Relaxed point defects in Al2Si2O7 (P21/c)

Each is one defect in a periodic cell, named by the atoms that it adds and removes. Nearby atoms may have rearranged, and its site needn't be the most stable one. Unless it was free, the lattice is the bulk crystal's, which may come from another functional.

One interstitial F atom (Al16FO56Si16, charge -1), loosely relaxed in r2SCAN:
89
Lattice="-4.5656 0 -8.5681 6.1447 -7.8068 -0.0445 -6.1447 -7.8068 0.0445" pbc="T T T"
O -3.661 -2.949 -8.565
O -5.481 -12.642 -8.532
O 0.31 -8.89 -8.437
Al -5.544 -10.776 -8.266
Si -2.459 -9.794 -8.3
O -5.72 -8.884 -8.269
Al -5.559 -2.94 -8.272
Si -8.535 -9.769 -8.236
O -7.332 -10.738 -7.672
O -1.23 -10.716 -7.717
O -0.998 -6.833 -7.539
O -7.088 -6.675 -7.484
O -2.931 -8.731 -7.247
O -8.635 -8.564 -7.236
O -3.252 -12.817 -7.056
Si 0.291 -8.13 -6.961
Si -6.076 -7.951 -6.967
Al -2.952 -6.986 -7.046
Al -9.15 -6.906 -6.967
O -3.264 -5.059 -7.05
F -4.574 -1.358 -6.59
O -5.281 -3.483 -6.459
O -5.148 -11.037 -6.444
O -4.778 -7.132 -6.401
O 1.333 -6.927 -6.45
Si -3.877 -11.87 -5.873
Si -3.92 -4.113 -5.885
Al -0.772 -3.057 -5.861
Al -0.825 -10.878 -5.843
O -6.615 -8.958 -5.779
O -0.613 -8.952 -5.807
O -0.945 -4.792 -5.664
O -1.049 -12.604 -5.607
O -2.85 -2.876 -5.364
O -2.802 -10.667 -5.328
O -2.597 -6.812 -5.172
O -2.619 -14.624 -5.141
Si -1.385 -13.712 -4.561
O -4.251 -12.769 -4.562
Al -4.4 -6.875 -4.59
Al 1.718 -6.829 -4.616
Si -1.358 -5.893 -4.621
O -4.255 -5.011 -4.562
O -4.466 -8.725 -4.295
O 1.653 -8.685 -4.268
O -6.286 -6.908 -4.216
O -0.14 -6.897 -4.247
O -0.337 -10.654 -3.989
Si -3.245 -9.74 -3.958
Al -6.337 -8.778 -3.957
Al -0.224 -8.766 -3.997
O -0.325 -2.849 -4.015
Si -3.276 -1.934 -3.984
O -2.007 -8.828 -3.392
O -2.006 -1.04 -3.435
O -1.824 -12.757 -3.197
O -1.801 -4.948 -3.247
O -3.655 -10.83 -2.902
O -3.679 -3.032 -2.931
O 2.049 -6.66 -2.775
Al -3.789 -12.573 -2.699
Si -0.713 -11.568 -2.691
O -4.084 -6.688 -2.741
Al -3.812 -4.775 -2.732
Si -0.698 -3.762 -2.709
O 0.158 -8.495 -2.164
O 0.558 -12.425 -2.15
O -5.967 -8.504 -2.139
O 0.586 -4.58 -2.139
Al 4.52 -8.652 -1.628
Si -4.692 -7.666 -1.578
Si 1.435 -7.65 -1.621
O -1.317 -2.784 -1.565
O -1.318 -10.59 -1.527
Al -1.596 -8.663 -1.541
O -1.746 -6.922 -1.365
O 4.402 -6.903 -1.446
O -3.586 -8.869 -1.094
O 2.523 -8.85 -1.112
O -3.395 -4.925 -0.882
O 2.76 -4.934 -0.884
Al 0.946 -12.676 -0.323
O -5.06 -6.753 -0.267
O 1.078 -6.739 -0.316
Si 4 -5.883 -0.304
Si -2.127 -5.812 -0.317
Al 0.971 -4.853 -0.306
O 0.882 -10.815 -0.082
O -0.895 -4.796 -0.042

One interstitial F atom (Al16FO56Si16, charge +1), relaxed in r2SCAN:
89
Lattice="-4.5656 0 -8.5681 6.1447 -7.8068 -0.0445 -6.1447 -7.8068 0.0445" pbc="T T T"
O -5.494 -12.637 -8.502
O -5.498 -4.771 -8.467
O 0.398 -8.86 -8.371
Al -5.547 -2.914 -8.407
Si -8.574 -9.812 -8.278
Si -2.456 -9.808 -8.279
Al -5.564 -10.769 -8.235
O -5.702 -8.889 -8.235
O -7.364 -10.729 -7.652
O -1.192 -10.719 -7.662
O -1.029 -6.794 -7.555
O -7.16 -6.747 -7.448
O -8.985 -8.727 -7.208
O -2.867 -8.734 -7.203
O -3.284 -12.868 -7.008
Si 0.068 -7.984 -7.029
Al -9.187 -7 -6.994
Al -3.029 -6.982 -7.028
O -3.305 -5.043 -7.03
Si -6.07 -7.972 -6.936
O -4.641 -2.769 -6.825
O -5.184 -11.031 -6.418
O 1.344 -7.161 -6.447
O -4.796 -7.131 -6.371
Si -3.955 -11.912 -5.858
Al -1.008 -10.728 -5.8
O -0.527 -8.95 -5.831
O -6.68 -8.948 -5.768
Si -3.833 -4.095 -5.81
O -5.429 -3.538 -5.837
Al -0.816 -3.069 -5.839
O -0.944 -4.823 -5.658
F -1.093 -12.699 -5.568
O -2.822 -10.728 -5.312
O -2.575 -6.862 -5.189
O -2.748 -2.912 -5.244
O -2.642 -14.652 -5.141
O -4.3 -12.825 -4.557
Al -4.351 -6.902 -4.552
Al 1.691 -6.899 -4.608
Si -1.367 -5.916 -4.605
O -4.152 -5.071 -4.519
Si -1.447 -13.845 -4.431
O 1.648 -8.761 -4.337
O -4.474 -8.749 -4.298
O -6.277 -6.912 -4.194
O -0.145 -6.931 -4.243
O -0.501 -10.664 -3.96
Al -0.219 -8.78 -3.96
O -0.311 -2.865 -4.003
Si -3.261 -9.754 -3.913
Al -6.328 -8.817 -3.941
Si -3.263 -1.953 -3.926
O -2.028 -8.817 -3.375
O -2.008 -1.023 -3.4
O -1.846 -12.78 -3.218
O -1.82 -4.966 -3.24
O -3.676 -10.865 -2.89
O -3.725 -3.034 -2.879
O 2.052 -6.713 -2.772
O -4.073 -6.707 -2.711
Al -3.809 -4.788 -2.7
Al 2.274 -4.795 -2.744
Si -0.716 -3.791 -2.724
Si -0.748 -11.575 -2.641
O 0.529 -12.436 -2.133
O -5.958 -8.518 -2.121
O 0.172 -8.531 -2.146
O 0.521 -4.663 -2.139
Al 4.543 -8.633 -1.616
Si -4.69 -7.67 -1.551
Si 1.435 -7.67 -1.59
O -1.357 -2.789 -1.593
O -1.343 -10.594 -1.485
Al -1.596 -8.647 -1.509
O 4.419 -6.893 -1.435
O -1.689 -6.898 -1.309
O 2.552 -8.853 -1.068
O -3.549 -8.827 -1.044
O 2.737 -4.946 -0.906
O -3.401 -4.929 -0.839
Al 0.938 -12.687 -0.299
O -5.072 -6.753 -0.251
O 1.067 -6.751 -0.29
Si -2.141 -5.816 -0.264
Si 3.989 -5.84 -0.341
Al 0.948 -4.862 -0.301
O 0.945 -2.984 -0.263
O 0.889 -10.831 -0.032

One interstitial F atom (Al16FO56Si16, charge +3), loosely relaxed in r2SCAN:
89
Lattice="-4.5656 0 -8.5681 6.1447 -7.8068 -0.0445 -6.1447 -7.8068 0.0445" pbc="T T T"
O -5.501 -12.632 -8.538
O -5.507 -4.795 -8.461
Al -5.561 -2.942 -8.387
Al -5.578 -10.781 -8.258
Si -8.606 -9.805 -8.254
Si -2.463 -9.825 -8.332
O 0.449 -8.903 -8.314
O -5.696 -8.901 -8.238
O -1.192 -10.727 -7.694
O -7.381 -10.707 -7.636
O -7.173 -6.758 -7.458
O -1.018 -6.783 -7.546
O -2.834 -8.783 -7.208
O -9.059 -8.73 -7.18
Al -3.019 -7.048 -7.07
O -3.216 -5.155 -7.128
O -3.302 -12.855 -7.024
Si -6.05 -7.95 -6.957
Si 0.086 -7.956 -7.03
Al -9.189 -6.973 -6.998
O -4.667 -3.214 -6.476
O -5.251 -11.107 -6.422
O -4.771 -7.122 -6.398
O 1.344 -7.119 -6.448
Si -3.975 -11.925 -5.867
Al -1.16 -10.63 -5.865
Al -6.915 -10.741 -5.78
O -6.655 -8.899 -5.767
O -0.512 -8.93 -5.839
Si -3.13 -4.284 -5.768
O -5.633 -3.645 -5.715
F -1.226 -12.674 -5.608
O -1.395 -4.717 -5.593
O -2.896 -10.701 -5.318
O -2.65 -2.737 -5.299
O -2.574 -6.924 -5.169
O -2.642 -14.658 -5.146
O -4.322 -12.815 -4.556
Al -4.366 -6.868 -4.577
Al 1.717 -6.88 -4.617
O -3.987 -5.014 -4.579
Si -1.457 -13.822 -4.452
Si -1.428 -5.966 -4.505
O 1.651 -8.737 -4.355
O -4.491 -8.718 -4.293
O -0.134 -6.879 -4.278
O -6.257 -6.845 -4.219
O -0.499 -10.636 -4.01
Al -0.198 -8.754 -3.986
O -0.3 -2.856 -4.003
Si -3.305 -9.744 -3.91
Al -6.328 -8.763 -3.922
Si -3.235 -1.892 -3.942
O -2.018 -8.847 -3.399
O -1.985 -0.979 -3.391
O -1.849 -12.763 -3.225
O -1.782 -4.986 -3.162
O -3.697 -10.848 -2.877
O -3.664 -3.019 -2.934
O 2.057 -6.703 -2.788
Si -0.747 -11.578 -2.659
O -4.067 -6.682 -2.731
Al -3.795 -4.759 -2.699
Al 2.284 -4.783 -2.743
Si -0.695 -3.764 -2.703
O 0.552 -12.409 -2.179
O 0.169 -8.525 -2.186
O -5.95 -8.5 -2.118
O 0.541 -4.63 -2.116
Al 4.565 -8.647 -1.599
Si 1.449 -7.686 -1.628
Si -4.683 -7.649 -1.56
O -1.335 -2.771 -1.575
O -1.343 -10.588 -1.516
Al -1.582 -8.669 -1.508
O 4.416 -6.914 -1.419
O -1.731 -6.922 -1.314
O 2.561 -8.872 -1.098
O -3.578 -8.845 -1.024
O 2.729 -4.947 -0.913
O -3.406 -4.912 -0.848
Si 3.981 -5.838 -0.351
Al 0.93 -12.686 -0.316
O 1.057 -6.802 -0.322
O -5.064 -6.742 -0.258
Si -2.165 -5.819 -0.271
Al 0.932 -4.922 -0.319
O 0.87 -10.835 -0.051
O 0.876 -3.025 -0.071

One interstitial F atom (Al16FO56Si16, atomic moments summing to 0.9 μB), loosely relaxed in r2SCAN:
89
Lattice="-4.5656 0 -8.5681 6.1447 -7.8068 -0.0445 -6.1447 -7.8068 0.0445" pbc="T T T"
O -5.486 -12.626 -8.526
O 0.368 -8.896 -8.415
Al -5.541 -10.766 -8.267
Si -8.574 -9.831 -8.291
Si -2.46 -9.786 -8.293
O -5.702 -8.885 -8.267
Al -5.592 -2.974 -8.285
O -7.351 -10.702 -7.67
O -1.231 -10.713 -7.718
O -7.162 -6.771 -7.498
O -0.983 -6.834 -7.544
O -2.904 -8.724 -7.225
O -8.868 -8.614 -7.228
O -3.261 -12.791 -7.056
Al -3.011 -14.638 -7.007
Si 0.25 -8.06 -7.001
Si -6.043 -7.962 -6.962
Al -2.961 -6.978 -7.037
O -3.27 -5.057 -7.049
F -4.424 -1.39 -6.582
O 1.352 -6.95 -6.459
O -5.258 -3.425 -6.455
O -5.158 -11.014 -6.44
O -4.78 -7.117 -6.403
Si -3.889 -11.851 -5.866
Si -3.915 -4.109 -5.878
Al -0.821 -10.887 -5.847
O -0.523 -8.96 -5.838
O -6.665 -8.945 -5.8
Al -0.776 -3.063 -5.848
O -0.941 -4.799 -5.671
O -1.013 -12.622 -5.635
O -2.789 -10.67 -5.325
O -2.832 -2.886 -5.349
O -2.615 -14.614 -5.156
O -2.595 -6.812 -5.173
Si -1.373 -13.708 -4.569
O -4.256 -12.765 -4.566
Al -4.398 -6.871 -4.582
Al 1.724 -6.83 -4.61
Si -1.353 -5.894 -4.62
O -4.258 -5.009 -4.562
O -4.472 -8.725 -4.309
O 1.67 -8.688 -4.277
O -0.133 -6.903 -4.26
O -6.284 -6.912 -4.213
O -0.337 -10.651 -3.999
Si -3.244 -9.733 -3.959
Al -6.343 -8.774 -3.956
Al -0.201 -8.767 -4
O -0.326 -2.844 -4.014
Si -3.266 -1.938 -3.967
O -1.998 -8.826 -3.399
O -2.002 -1.037 -3.42
O -1.824 -12.748 -3.215
O -1.802 -4.95 -3.249
O -3.663 -10.815 -2.896
O -3.676 -3.032 -2.916
O 2.059 -6.656 -2.774
Al -3.798 -12.564 -2.702
Si -0.712 -11.563 -2.698
O -4.084 -6.689 -2.735
Al -3.813 -4.774 -2.731
Si -0.703 -3.765 -2.712
O 0.555 -12.421 -2.151
O 0.179 -8.498 -2.169
O -5.959 -8.511 -2.131
O 0.574 -4.59 -2.136
Al -1.566 -8.668 -1.55
Al 4.534 -8.655 -1.616
Si 1.453 -7.651 -1.62
Si -4.705 -7.649 -1.57
O -1.323 -2.796 -1.557
O -1.32 -10.584 -1.53
O -1.749 -6.936 -1.364
O 4.417 -6.904 -1.433
O 2.546 -8.843 -1.097
O -3.592 -8.849 -1.037
O -3.4 -4.932 -0.873
O 2.755 -4.93 -0.881
Al 0.94 -12.655 -0.332
O 1.085 -6.752 -0.31
O -5.063 -6.735 -0.259
Si 4.004 -5.866 -0.316
Si -2.15 -5.84 -0.316
Al 0.951 -4.885 -0.309
O 0.88 -10.801 -0.08
O -0.921 -4.831 -0.004
O 0.873 -2.986 -0.023

One interstitial F atom (Al16FO56Si16, charge +2, atomic moments summing to 0.9 μB), loosely relaxed in r2SCAN:
89
Lattice="-4.5656 0 -8.5681 6.1447 -7.8068 -0.0445 -6.1447 -7.8068 0.0445" pbc="T T T"
O -5.503 -12.634 -8.529
O -5.497 -4.797 -8.478
Al -5.524 -2.948 -8.357
Al -5.585 -10.778 -8.253
Si -8.606 -9.795 -8.259
Si -2.455 -9.828 -8.317
O 0.454 -8.906 -8.306
O -5.702 -8.896 -8.235
O -1.189 -10.726 -7.684
O -7.382 -10.704 -7.633
O -1.014 -6.789 -7.545
O -7.169 -6.745 -7.456
O -2.842 -8.774 -7.211
O -9.05 -8.718 -7.197
Al -3.02 -7.039 -7.073
O -3.204 -5.167 -7.142
O -3.306 -12.856 -7.022
Si 0.085 -7.964 -7.022
Si -6.058 -7.946 -6.956
Al -9.188 -6.981 -7
O -4.654 -3.226 -6.546
O -5.252 -11.105 -6.415
O -4.776 -7.122 -6.398
O 1.341 -7.12 -6.443
Si -3.969 -11.916 -5.863
Al -1.126 -10.658 -5.837
O -6.654 -8.899 -5.763
O -0.516 -8.935 -5.832
Si -3.169 -4.263 -5.798
O -5.623 -3.673 -5.757
Al -0.781 -2.936 -5.818
F -1.247 -12.68 -5.591
O -1.402 -4.709 -5.599
O -2.889 -10.693 -5.321
O -2.65 -2.734 -5.295
O -2.576 -6.922 -5.178
O -2.648 -14.666 -5.141
O -4.317 -12.817 -4.558
Al -4.363 -6.867 -4.581
Al 1.706 -6.885 -4.614
O -3.984 -5.014 -4.586
Si -1.438 -5.957 -4.514
Si -1.467 -13.828 -4.441
O -4.491 -8.716 -4.291
O 1.642 -8.739 -4.349
O -0.144 -6.877 -4.278
O -6.263 -6.848 -4.219
O -0.525 -10.642 -3.991
Al -0.221 -8.772 -3.971
O -0.298 -2.858 -3.996
Si -3.29 -9.728 -3.902
Al -6.325 -8.767 -3.921
Si -3.24 -1.897 -3.945
O -2.035 -8.807 -3.379
O -1.987 -0.987 -3.384
O -1.853 -12.774 -3.211
O -1.787 -4.979 -3.165
O -3.688 -10.85 -2.885
O -3.671 -3.014 -2.926
O 2.058 -6.71 -2.789
Si -0.755 -11.562 -2.662
O -4.08 -6.671 -2.735
Al -3.804 -4.753 -2.706
Al 2.289 -4.784 -2.746
Si -0.694 -3.767 -2.697
O 0.542 -12.401 -2.169
O 0.172 -8.534 -2.178
O -5.948 -8.5 -2.119
O 0.545 -4.642 -2.13
Al 4.57 -8.658 -1.589
Si 1.451 -7.693 -1.627
Si -4.679 -7.647 -1.562
O -1.325 -2.776 -1.561
O -1.351 -10.587 -1.501
Al -1.594 -8.658 -1.512
O 4.424 -6.926 -1.41
O -1.719 -6.915 -1.316
O 2.565 -8.876 -1.09
O -3.573 -8.834 -1.034
O 2.74 -4.952 -0.922
O -3.406 -4.911 -0.85
Si 3.986 -5.846 -0.353
Al 0.929 -12.683 -0.317
O 1.064 -6.802 -0.329
O -5.065 -6.736 -0.262
Si -2.158 -5.818 -0.279
Al 0.944 -4.914 -0.328
O 0.904 -3.021 -0.117
O 0.871 -10.833 -0.039
